Relaxed structures from a DFT study of interstitial H in amorphous In-Ga-Zn oxide (In:Ga:Zn = 1:1:2)

They can include metastable forms and reference structures, such as a clean host or a free molecule. Learned potentials proposed many of the starting structures, and made any amorphous part.

A periodic cell (Ga18HIn18O90Zn36, charge -1), relaxed in r2SCAN:
163
Lattice="12.7258 0 0 0 12.7258 0 0 0 12.7258" pbc="T T T"
Zn 6.242 10.164 0.016
In 3.518 2.22 0.09
In 6.561 5.962 0.075
Zn 10.784 7.263 0.106
O 7.215 11.782 0.059
Ga 0.668 8.838 0.244
O 4.392 4.077 0.257
O 12.459 1.003 0.39
O 9.916 2.441 0.418
O 9.976 12.217 0.365
Zn 0.754 5.566 0.568
O 7.598 7.776 0.569
O 2.322 8.444 0.818
O 12.359 10.321 0.77
Ga 8.304 3.115 1.022
O 12.567 7.324 0.955
In 0.994 12.103 1.104
O 6.997 1.806 1.151
O 2.23 1.202 1.33
O 12.261 4.285 1.32
Zn 3.588 9.71 1.523
Zn 8.518 11.554 1.537
O 2.545 5.512 1.577
O 9.543 9.737 1.628
Zn 10.769 0.855 1.658
Zn 0.417 2.493 1.708
O 5.617 9.734 1.851
O 5.61 5.85 2.006
O 10.199 6.83 2.031
Ga 8.795 8.08 1.996
Ga 4.185 4.636 2.138
Zn 10.661 4.902 2.335
Zn 2.358 7.255 2.414
O 2.488 11.057 2.389
O 8.898 4.027 2.524
O 4.386 2.748 2.645
Zn 3.184 0.179 2.739
In 11.247 10.593 2.673
O 5.028 12.643 2.783
Zn 6.006 1.545 2.853
Zn 11.985 7.389 2.855
In 5.733 7.756 2.889
O 11.644 1.959 2.974
O 0.048 12.016 3.002
O 10.046 12.249 3.095
O 3.749 8.288 3.196
Ga 5.815 11.055 3.187
O 7.552 11.575 3.242
O 1.454 2.907 3.407
O 7.728 7.884 3.452
O 0.968 6.796 3.832
O 11.743 8.978 3.804
O 3.455 4.787 4.013
Ga 3.21 2.881 4.075
Ga 8.033 3.753 4.095
In 0.993 4.753 4.109
Zn 0.223 1.053 4.166
O 7.198 2.099 4.225
O 11.526 4.81 4.158
In 1.399 10.926 4.338
O 2.063 0.389 4.369
Ga 8.929 11.71 4.428
Zn 10.923 2.9 4.469
O 5.435 10.245 4.754
O 7.03 5.012 4.885
O 5.535 7.368 5.071
In 3.944 8.836 5.289
O 1.87 9.102 5.251
O 9.252 3.123 5.403
Zn 4.37 5.838 5.363
In 7.646 6.967 5.359
O 9.427 10.255 5.434
H 2.955 11.26 5.582
Zn 10.94 5.796 5.69
Ga 1.302 7.406 5.664
O 12.447 10.912 5.659
O 12.018 1.883 5.821
O 3.373 2.259 5.765
O 9.706 7.225 5.824
In 11.244 9.15 5.847
Ga 8.032 1.735 5.921
O 8.835 0.081 5.952
Ga 3.019 0.349 5.992
O 1.283 4.538 6.148
O 2.958 7.009 6.423
O 12.343 7.29 6.405
Zn 5.687 11.092 6.456
O 4.77 0.006 6.568
Zn 6.455 4.068 6.575
Zn 10.666 1.053 6.865
O 6.664 2.195 7.036
Zn 12.716 3.322 7.001
O 4.786 4.86 6.957
In 2.982 3.762 7.275
O 11.08 4.546 7.332
O 4.448 9.641 7.252
Zn 0.248 11.699 7.304
O 1.876 0.073 7.417
O 7.465 7.455 7.434
In 9.138 10.983 7.387
O 7.983 4.823 7.585
O 7.083 10.453 7.682
Zn 9.336 7.662 7.754
Zn 6.11 8.726 7.848
Ga 5.406 1.119 7.869
O 9.256 1.979 7.883
O 11.115 12.204 7.851
Ga 9.46 3.831 8.023
O 10.378 9.331 7.951
Zn 11.954 6.226 8.122
Zn 3.462 6.691 8.341
O 1.254 2.905 8.431
In 2.889 10.247 8.397
O 4.046 2.157 8.506
O 0.877 10.326 8.577
In 6.739 5.883 8.921
O 5.263 7.349 8.993
O 6.339 0.199 9.14
O 3.189 4.919 9.14
O 0.74 6.084 9.131
In 2.291 1.124 9.219
Zn 8.087 1.056 9.178
O 10.453 6.953 9.209
O 8.858 11.89 9.333
O 2.931 8.424 9.621
Zn 6.963 11.131 9.593
Ga 10.673 12.242 9.631
O 3.36 11.86 9.724
O 9.357 4.068 9.882
Zn 10.994 8.898 9.883
Zn 4.366 3.553 9.965
O 6.115 4.212 10.01
In 1.34 4.295 10.108
O 0.621 0.311 10.207
Ga 9.615 5.808 10.441
Zn 1.37 7.394 10.355
O 10.73 1.082 10.543
O 7.912 6.573 10.602
O 11.321 10.82 10.573
In 0.714 10.91 10.556
In 4.726 8.464 10.745
Zn 7.68 3.483 10.796
O 6.706 9.547 10.754
O 2.809 2.617 10.88
O 0.335 8.829 11.138
O 7.719 1.525 11.163
O 12.602 3.248 11.239
Ga 12.407 1.441 11.296
Zn 8.132 8.359 11.427
Ga 3.714 11.744 11.526
O 1.688 5.814 11.624
O 10.042 8.668 11.656
Zn 9.42 0.925 11.939
O 10.628 5.619 11.918
O 4.898 6.88 12.021
O 4.395 10.126 12.078
O 1.981 11.425 12.133
O 4.692 0.525 12.171
Ga 6.546 0.706 12.422
Zn 11.142 3.832 12.375
Zn 3.422 5.739 12.409
Zn 10.559 10.441 12.447
O 7.766 4.361 12.545

A periodic cell (Ga18HIn18O90Zn36, charge -1), relaxed in HSE06:
163
Lattice="12.7258 0 0 0 12.7258 0 0 0 12.7258" pbc="T T T"
Zn 6.207 10.195 0.009
In 3.499 2.198 0.052
In 6.572 5.971 0.112
Zn 10.795 7.26 0.095
O 7.205 11.791 0.077
O 4.37 4.034 0.281
Ga 0.686 8.854 0.257
O 12.473 0.996 0.398
O 9.912 2.449 0.413
O 9.975 12.215 0.358
Zn 0.769 5.579 0.575
O 7.623 7.754 0.576
O 12.374 10.333 0.784
O 12.574 7.339 0.947
O 2.322 8.457 0.861
Ga 8.305 3.118 1.019
O 6.998 1.815 1.144
In 1.014 12.11 1.121
O 2.246 1.208 1.328
O 12.259 4.293 1.31
Zn 8.53 11.534 1.536
O 2.559 5.514 1.57
Zn 3.582 9.694 1.601
O 9.561 9.728 1.629
Zn 10.779 0.847 1.651
Zn 0.405 2.504 1.715
O 5.613 9.727 1.852
O 5.597 5.847 2.007
O 10.207 6.83 2.022
Ga 8.81 8.079 2.005
Ga 4.177 4.619 2.144
Zn 10.658 4.902 2.336
Zn 2.364 7.239 2.433
O 2.494 11.074 2.412
O 8.892 4.022 2.524
Zn 3.209 0.19 2.74
O 4.394 2.759 2.699
In 11.264 10.593 2.67
Zn 6.002 1.556 2.846
Zn 11.988 7.402 2.845
O 5.052 12.639 2.762
In 5.745 7.743 2.895
O 11.647 1.949 2.977
O 0.063 12.008 3.016
O 10.054 12.229 3.088
O 3.777 8.259 3.197
Ga 5.824 11.054 3.181
O 7.567 11.535 3.25
O 1.449 2.918 3.418
O 7.73 7.867 3.448
O 0.953 6.772 3.827
O 11.698 8.975 3.801
O 3.431 4.804 4.011
Ga 3.199 2.905 4.095
Ga 8.033 3.745 4.095
In 0.972 4.745 4.135
Zn 0.238 1.06 4.173
O 7.205 2.095 4.216
O 11.519 4.8 4.158
O 2.093 0.4 4.375
In 1.414 10.95 4.362
Ga 8.941 11.708 4.424
Zn 10.924 2.891 4.473
O 5.38 10.278 4.745
O 7.039 5.005 4.888
O 5.542 7.374 5.072
O 1.884 9.077 5.14
In 3.943 8.832 5.279
O 9.245 3.111 5.397
Zn 4.354 5.852 5.359
In 7.646 6.95 5.353
O 9.441 10.269 5.442
Ga 1.296 7.422 5.639
Zn 10.932 5.784 5.692
O 12.472 10.877 5.678
H 2.854 11.246 5.702
O 12.009 1.883 5.827
O 3.352 2.289 5.781
O 9.699 7.212 5.805
In 11.243 9.157 5.841
O 8.833 0.085 5.941
Ga 8.023 1.732 5.911
Ga 2.985 0.397 6.025
O 1.268 4.541 6.158
O 2.944 7.034 6.415
O 12.346 7.307 6.397
Zn 5.647 11.096 6.459
O 4.724 0.008 6.586
Zn 6.434 4.068 6.582
Zn 10.65 1.046 6.864
O 4.756 4.857 6.941
O 6.646 2.183 7.012
Zn 12.708 3.315 7.012
O 4.441 9.62 7.246
In 2.96 3.772 7.283
O 11.067 4.549 7.333
Zn 0.26 11.698 7.313
O 1.802 0.183 7.408
O 7.471 7.443 7.414
In 9.129 10.984 7.379
O 7.966 4.814 7.59
Zn 9.341 7.655 7.726
O 7.076 10.457 7.662
Zn 6.12 8.716 7.818
O 11.113 12.202 7.847
Ga 5.396 1.12 7.867
O 9.245 1.982 7.883
O 10.36 9.337 7.936
Ga 9.448 3.83 8.02
Zn 11.966 6.233 8.11
Zn 3.495 6.688 8.327
O 1.247 2.93 8.448
In 2.919 10.207 8.436
O 4.036 2.154 8.504
O 0.922 10.344 8.589
In 6.765 5.889 8.933
O 5.293 7.346 8.991
O 6.338 0.192 9.121
O 3.172 4.927 9.129
Zn 8.082 1.045 9.18
In 2.272 1.145 9.217
O 0.703 6.082 9.18
O 10.454 6.96 9.19
O 8.864 11.881 9.318
O 2.966 8.395 9.625
Zn 6.969 11.12 9.574
Ga 10.676 12.233 9.623
O 3.347 11.855 9.711
Zn 4.363 3.565 9.931
O 9.348 4.079 9.873
Zn 10.957 8.911 9.861
O 6.118 4.214 9.984
In 1.334 4.302 10.115
O 0.635 0.313 10.223
Ga 9.632 5.813 10.422
Zn 1.387 7.39 10.374
O 10.741 1.06 10.547
O 7.937 6.58 10.583
O 11.337 10.816 10.558
In 0.725 10.919 10.56
In 4.758 8.439 10.746
Zn 7.671 3.497 10.805
O 6.718 9.542 10.756
O 2.806 2.619 10.866
O 7.713 1.526 11.162
O 12.609 3.234 11.238
O 0.395 8.856 11.158
Ga 12.41 1.431 11.305
Zn 8.139 8.351 11.437
Ga 3.708 11.74 11.508
O 1.712 5.801 11.629
O 10.052 8.675 11.649
Zn 9.422 0.934 11.937
O 10.624 5.62 11.905
O 4.926 6.85 12.004
O 4.397 10.12 12.021
O 1.983 11.447 12.137
O 4.694 0.52 12.153
Ga 6.545 0.712 12.427
Zn 11.153 3.837 12.364
Zn 3.444 5.716 12.419
Zn 10.585 10.446 12.444
O 7.743 4.364 12.556

A periodic cell (Ga18HIn18O90Zn36, charge -1), relaxed in r2SCAN:
163
Lattice="12.7258 0 0 0 12.7258 0 0 0 12.7258" pbc="T T T"
In 6.557 5.967 0.021
O 7.205 11.807 0.039
In 3.493 2.225 0.144
Zn 10.82 7.318 0.143
O 4.365 4.099 0.234
Ga 0.7 8.853 0.241
O 9.99 12.204 0.321
O 12.489 1.049 0.395
O 9.907 2.434 0.424
Zn 0.722 5.579 0.572
O 7.599 7.764 0.575
O 12.372 10.351 0.709
O 2.355 8.444 0.806
Ga 8.31 3.138 1.045
O 12.595 7.362 1.006
O 6.995 1.826 1.105
In 1.007 12.143 1.07
O 12.251 4.269 1.301
O 2.26 1.184 1.443
Zn 3.604 9.705 1.525
Zn 8.524 11.542 1.488
Zn 10.787 0.875 1.613
O 2.521 5.515 1.586
O 9.531 9.71 1.615
Zn 0.446 2.523 1.778
O 5.614 9.753 1.83
O 5.617 5.872 1.969
Ga 8.796 8.055 2
Ga 4.189 4.686 2.103
O 10.244 6.868 2.085
Zn 10.666 4.913 2.348
Zn 2.37 7.264 2.409
O 2.442 11.004 2.388
O 8.89 4.036 2.546
In 11.225 10.586 2.549
O 4.394 2.807 2.616
Zn 5.977 1.603 2.745
In 5.752 7.763 2.849
O 5.022 12.678 2.792
Zn 3.157 0.081 2.857
Zn 12.02 7.378 2.95
O 0.025 12.034 2.949
O 11.705 1.897 2.974
O 10.05 12.243 3.022
O 3.767 8.281 3.206
Ga 5.823 11.081 3.167
O 7.583 11.505 3.209
O 1.464 2.913 3.507
O 7.734 7.863 3.458
O 12.008 9.11 3.76
O 1.064 6.908 3.923
O 3.482 4.839 4.017
O 7.248 2.083 4.137
Ga 3.239 2.958 4.052
O 11.645 4.922 4.096
Zn 0.189 0.909 4.245
Ga 8.124 3.717 4.191
In 1.05 4.834 4.201
In 1.187 10.73 4.193
Zn 11.036 2.923 4.386
Ga 8.988 11.673 4.377
O 2.077 0.054 4.553
O 5.264 10.336 4.71
O 6.979 4.909 4.936
O 5.588 7.333 5.041
O 9.528 3.564 5.348
In 7.663 6.873 5.34
In 4.033 8.76 5.304
H 6.361 12.459 5.345
Zn 4.497 5.766 5.391
O 9.452 10.214 5.383
O 2.022 9.322 5.451
Ga 7.239 1.007 5.625
O 3.435 2.308 5.736
Zn 10.504 5.316 5.677
Ga 1.37 7.574 5.727
O 12.405 10.964 5.651
O 12.002 1.856 5.814
O 9.739 7.066 5.794
In 11.277 9.166 5.834
O 8.888 0.129 5.856
Ga 2.879 0.575 6.126
O 1.306 4.498 6.212
O 3.01 7.02 6.418
Zn 5.674 11.151 6.413
O 12.459 7.528 6.506
Zn 6.523 3.879 6.642
Zn 10.462 1.136 6.741
O 4.363 12.514 6.908
O 6.533 1.957 7.018
Zn 12.713 3.263 7.028
O 4.866 4.791 6.991
O 4.5 9.627 7.243
In 2.998 3.818 7.333
In 9.155 11.003 7.344
Zn 0.171 11.765 7.298
O 1.661 0.278 7.428
O 11.112 4.506 7.442
O 7.484 7.409 7.409
O 7.094 10.481 7.636
O 7.978 4.718 7.657
Zn 9.368 7.614 7.695
Zn 6.174 8.733 7.831
O 11.034 12.259 7.78
O 10.342 9.324 7.899
Ga 5.254 0.988 8.011
O 9.303 1.971 8.046
Zn 11.977 6.268 7.984
Ga 9.492 3.781 8.144
Zn 3.46 6.752 8.367
In 2.944 10.282 8.369
O 1.257 2.955 8.477
O 0.932 10.409 8.532
O 3.995 2.183 8.557
In 6.729 5.864 8.908
O 5.291 7.37 8.982
Zn 8.023 1.046 9.138
O 0.708 6.124 9.108
O 6.285 0.141 9.234
O 3.192 4.976 9.179
O 10.469 6.964 9.188
In 2.225 1.175 9.281
O 8.838 11.885 9.313
O 2.94 8.449 9.594
Zn 7 11.086 9.589
Ga 10.652 12.294 9.573
O 3.324 11.914 9.714
Zn 10.946 8.905 9.818
Zn 4.333 3.59 10.043
O 9.384 4.097 9.982
O 6.092 4.234 10.066
In 1.292 4.356 10.111
O 0.586 0.326 10.241
Zn 1.345 7.43 10.316
Ga 9.638 5.857 10.457
O 11.321 10.827 10.465
In 0.721 10.926 10.524
O 10.719 1.076 10.566
O 7.907 6.58 10.603
In 4.735 8.475 10.728
Zn 7.684 3.502 10.813
O 6.726 9.531 10.762
O 2.773 2.647 10.941
O 7.7 1.54 11.135
O 0.372 8.867 11.142
O 12.555 3.283 11.211
Ga 12.376 1.478 11.307
Zn 8.152 8.355 11.441
Ga 3.714 11.772 11.505
O 1.652 5.861 11.628
O 10.062 8.688 11.641
Zn 9.385 0.932 11.924
O 10.627 5.678 11.957
O 4.88 6.898 12.015
O 4.403 10.152 12.036
O 1.989 11.445 12.119
O 4.674 0.551 12.176
Zn 10.592 10.482 12.334
Ga 6.531 0.726 12.376
Zn 11.109 3.861 12.367
Zn 3.392 5.764 12.389
O 7.776 4.375 12.562
Zn 6.239 10.185 12.715

A periodic cell (Ga18HIn18O90Zn36, charge -1), relaxed in HSE06:
163
Lattice="12.7258 0 0 0 12.7258 0 0 0 12.7258" pbc="T T T"
In 3.478 2.205 0.103
In 6.567 5.985 0.07
Zn 10.822 7.317 0.136
O 7.195 11.809 0.061
O 4.341 4.059 0.262
Ga 0.713 8.866 0.252
O 9.986 12.202 0.318
O 12.501 1.048 0.39
O 9.901 2.443 0.418
Zn 0.736 5.596 0.577
O 7.625 7.753 0.583
O 12.38 10.36 0.715
O 2.35 8.456 0.848
Ga 8.307 3.14 1.045
O 12.595 7.377 1
O 6.996 1.828 1.107
In 1.018 12.156 1.071
O 12.246 4.284 1.289
O 2.274 1.192 1.429
Zn 8.533 11.526 1.492
Zn 10.794 0.871 1.605
O 2.534 5.525 1.575
Zn 3.597 9.693 1.591
O 9.543 9.701 1.633
Zn 0.43 2.539 1.786
O 5.606 9.747 1.843
O 5.589 5.885 1.974
Ga 8.8 8.055 2.02
Ga 4.179 4.671 2.112
O 10.25 6.877 2.087
Zn 10.664 4.923 2.352
Zn 2.375 7.25 2.43
O 2.44 11.025 2.394
O 8.887 4.033 2.545
In 11.233 10.59 2.543
Zn 5.971 1.607 2.746
O 4.406 2.823 2.675
Zn 3.17 0.096 2.849
O 5.034 12.669 2.798
Zn 12.018 7.414 2.941
In 5.746 7.759 2.876
O 0.031 12.03 2.94
O 11.707 1.884 2.973
O 10.056 12.229 3.022
O 3.773 8.272 3.226
Ga 5.833 11.078 3.177
O 7.594 11.476 3.218
O 1.46 2.943 3.498
O 7.723 7.84 3.46
O 12.004 9.134 3.768
O 1.043 6.895 3.925
O 3.448 4.861 4.014
O 7.256 2.074 4.129
Ga 3.221 2.986 4.07
O 11.633 4.891 4.101
Ga 8.12 3.706 4.187
In 1.023 4.833 4.223
In 1.204 10.759 4.188
Zn 0.174 0.894 4.253
Zn 11.04 2.908 4.391
Ga 8.995 11.671 4.377
O 2.083 0.066 4.55
O 5.27 10.328 4.715
O 6.985 4.9 4.932
O 5.581 7.336 5.054
O 9.515 3.532 5.342
In 7.649 6.85 5.342
In 4.032 8.771 5.312
H 6.356 12.467 5.313
Zn 4.458 5.785 5.391
O 2.024 9.32 5.397
O 9.489 10.23 5.391
Ga 7.237 1.009 5.618
O 3.4 2.319 5.741
Zn 10.476 5.28 5.674
Ga 1.362 7.593 5.707
O 12.448 10.988 5.657
O 11.99 1.846 5.822
O 9.71 7.021 5.777
In 11.318 9.222 5.845
O 8.875 0.118 5.856
Ga 2.878 0.582 6.125
O 1.289 4.497 6.219
O 2.995 7.045 6.412
Zn 5.667 11.152 6.416
O 12.46 7.564 6.504
Zn 6.496 3.892 6.648
Zn 10.446 1.127 6.751
O 4.369 12.531 6.888
O 6.524 1.961 7
Zn 12.699 3.258 7.038
O 4.82 4.777 6.965
O 4.49 9.628 7.249
In 2.973 3.809 7.329
In 9.148 10.999 7.338
Zn 0.191 11.776 7.319
O 1.664 0.305 7.427
O 11.097 4.505 7.445
O 7.487 7.403 7.399
O 7.097 10.473 7.626
O 7.964 4.716 7.659
Zn 9.38 7.611 7.65
Zn 6.176 8.723 7.81
O 11.036 12.251 7.78
O 10.336 9.331 7.88
Ga 5.256 0.994 7.997
Zn 11.981 6.274 7.974
O 9.3 1.973 8.059
Ga 9.476 3.781 8.145
Zn 3.49 6.74 8.354
In 2.966 10.253 8.419
O 3.987 2.172 8.546
O 1.252 2.957 8.483
O 0.966 10.419 8.547
In 6.764 5.877 8.928
O 5.313 7.362 8.981
Zn 8.024 1.036 9.148
O 0.668 6.119 9.147
O 6.288 0.136 9.209
O 3.169 4.973 9.159
O 10.461 6.974 9.169
In 2.224 1.179 9.274
O 8.845 11.873 9.302
O 2.971 8.423 9.601
Zn 7.003 11.08 9.574
Ga 10.654 12.281 9.566
O 3.327 11.906 9.713
Zn 10.915 8.912 9.8
Zn 4.332 3.596 9.997
O 9.366 4.112 9.976
O 6.096 4.229 10.023
In 1.284 4.357 10.106
O 0.603 0.325 10.245
Zn 1.36 7.421 10.331
Ga 9.651 5.865 10.441
O 11.336 10.822 10.453
In 0.728 10.931 10.529
O 10.731 1.051 10.568
O 7.929 6.589 10.595
In 4.762 8.451 10.73
Zn 7.668 3.515 10.825
O 6.729 9.529 10.766
O 2.778 2.638 10.92
O 7.693 1.54 11.142
O 12.56 3.271 11.201
O 0.424 8.886 11.158
Ga 12.383 1.47 11.303
Zn 8.156 8.354 11.449
Ga 3.712 11.764 11.5
O 1.672 5.841 11.627
O 10.067 8.698 11.635
Zn 9.392 0.944 11.923
O 10.621 5.681 11.947
O 4.905 6.865 11.994
O 4.403 10.14 11.995
O 1.989 11.463 12.12
O 4.678 0.541 12.17
Zn 10.615 10.489 12.327
Ga 6.533 0.726 12.388
Zn 11.123 3.868 12.355
Zn 3.409 5.742 12.398
O 7.737 4.375 12.578
Zn 6.207 10.206 12.718

A periodic cell (Ga18HIn18O90Zn36, charge -1), relaxed in r2SCAN:
163
Lattice="12.7258 0 0 0 12.7258 0 0 0 12.7258" pbc="T T T"
Zn 6.272 10.143 0
In 6.474 5.903 0.073
Zn 10.829 7.237 0.126
In 3.503 2.226 0.158
O 12.547 1.054 0.282
O 9.916 2.461 0.305
O 4.367 4.107 0.281
Ga 0.646 8.847 0.382
O 7.505 7.721 0.536
O 10 12.268 0.458
Zn 0.733 5.596 0.616
O 2.34 8.466 0.848
O 12.329 10.346 0.865
Ga 8.317 3.133 0.958
O 7.006 1.821 1.112
O 12.576 7.318 1.091
In 0.936 12.132 1.114
O 12.269 4.221 1.245
Zn 10.874 1 1.421
O 9.454 9.718 1.446
Zn 8.45 11.498 1.364
O 2.23 1.224 1.47
Zn 3.645 9.754 1.468
O 2.52 5.536 1.643
Zn 0.495 2.547 1.749
Ga 8.759 8.045 1.901
O 5.719 9.834 1.858
O 5.592 5.898 2.026
O 10.16 6.848 1.987
Ga 4.182 4.694 2.16
Zn 10.695 4.885 2.321
O 2.441 11.045 2.329
O 8.916 4.034 2.441
Zn 2.424 7.324 2.445
O 4.412 2.809 2.662
Zn 3.22 0.089 2.805
Zn 6.055 1.626 2.837
In 10.976 10.711 2.779
O 11.678 1.877 2.892
In 5.772 7.828 2.852
O 5.083 12.706 2.859
Zn 11.97 7.312 3.055
O 7.729 11.755 3.119
O 12.712 12.095 3.055
O 3.808 8.43 3.192
Ga 5.983 11.151 3.197
O 7.768 7.946 3.433
O 1.436 2.926 3.552
O 11.963 9.106 3.808
O 11.744 5.421 3.918
O 1.239 7.002 3.988
Ga 3.237 2.959 4.08
Ga 8.149 3.807 4.088
O 3.474 4.837 4.061
In 1.208 10.718 4.099
Zn 0.418 1.104 4.185
O 7.298 2.161 4.22
In 1.085 4.92 4.202
Zn 10.712 2.354 4.429
O 2.165 0.018 4.529
Ga 9.044 11.762 4.454
O 5.533 10.333 4.736
O 7.026 4.997 4.845
O 5.574 7.381 5.019
O 9.621 0.786 5.116
O 9.624 3.707 5.18
In 7.671 6.94 5.302
In 4.096 8.906 5.292
Zn 4.427 5.872 5.435
O 2.048 9.442 5.466
O 9.587 10.298 5.504
H 11.706 11.463 5.454
Zn 10.632 5.353 5.553
O 3.374 2.278 5.749
Ga 1.438 7.663 5.749
Ga 7.864 1.255 5.779
O 12.188 1.839 5.805
O 9.773 7.103 5.814
In 11.138 8.919 5.837
O 12.448 10.921 5.758
O 7.718 12.14 5.991
Ga 3.055 0.468 6.073
O 1.362 4.556 6.213
Zn 5.981 11.161 6.439
Zn 6.553 3.936 6.5
O 3.06 7.12 6.468
O 12.533 7.53 6.543
O 4.701 12.621 6.631
Zn 10.737 1.05 6.832
O 6.686 2.055 6.955
Zn 0.064 3.298 6.975
O 4.902 4.8 6.953
O 4.491 9.709 7.231
In 3.055 3.784 7.313
O 11.161 4.492 7.355
O 7.428 7.368 7.364
In 9 10.867 7.424
Zn 0.268 11.715 7.489
O 1.995 12.625 7.458
O 8.023 4.726 7.574
O 9.287 1.922 7.809
Zn 9.29 7.517 7.776
O 11.118 12.177 7.825
Ga 5.421 1.043 7.878
Zn 6.052 8.641 7.875
O 7.051 10.269 7.909
Ga 9.52 3.763 8.022
Zn 12.052 6.232 7.985
O 10.278 9.247 7.97
O 1.335 2.857 8.42
Zn 3.365 6.754 8.426
In 2.937 10.325 8.373
O 4.078 2.125 8.498
O 0.913 10.287 8.63
In 6.688 5.803 8.832
O 5.238 7.299 9.025
Zn 8.101 1.032 9.114
O 0.826 6.134 9.079
O 10.524 6.866 9.138
O 6.353 0.167 9.17
O 3.232 4.914 9.165
In 2.345 1.092 9.26
O 8.854 11.869 9.328
O 2.927 8.469 9.645
Ga 10.666 12.182 9.606
Zn 6.958 11.104 9.704
Zn 10.884 8.852 9.841
O 3.421 11.882 9.768
O 9.42 4.008 9.878
Zn 4.372 3.512 10.007
O 6.114 4.172 9.998
O 0.605 0.258 10.102
In 1.346 4.317 10.066
Ga 9.659 5.776 10.387
Zn 1.324 7.424 10.389
O 10.725 1.018 10.525
O 7.952 6.539 10.457
O 11.304 10.777 10.59
In 0.708 10.853 10.606
Zn 7.717 3.492 10.743
In 4.711 8.461 10.768
O 6.681 9.49 10.838
O 2.829 2.584 10.92
O 7.72 1.539 11.116
O 12.577 3.237 11.082
Ga 12.424 1.433 11.178
O 0.366 8.829 11.268
Zn 8.124 8.254 11.404
O 1.633 5.799 11.637
O 10.039 8.595 11.62
Ga 3.711 11.759 11.572
Zn 9.39 0.889 11.889
O 10.662 5.624 11.879
O 4.836 6.871 12.04
O 4.374 10.139 12.148
O 1.96 11.516 12.141
O 4.678 0.543 12.233
Zn 11.181 3.833 12.284
Ga 6.537 0.746 12.366
Zn 3.357 5.745 12.421
O 7.742 4.372 12.493
Zn 10.592 10.365 12.479
O 7.229 11.801 12.593
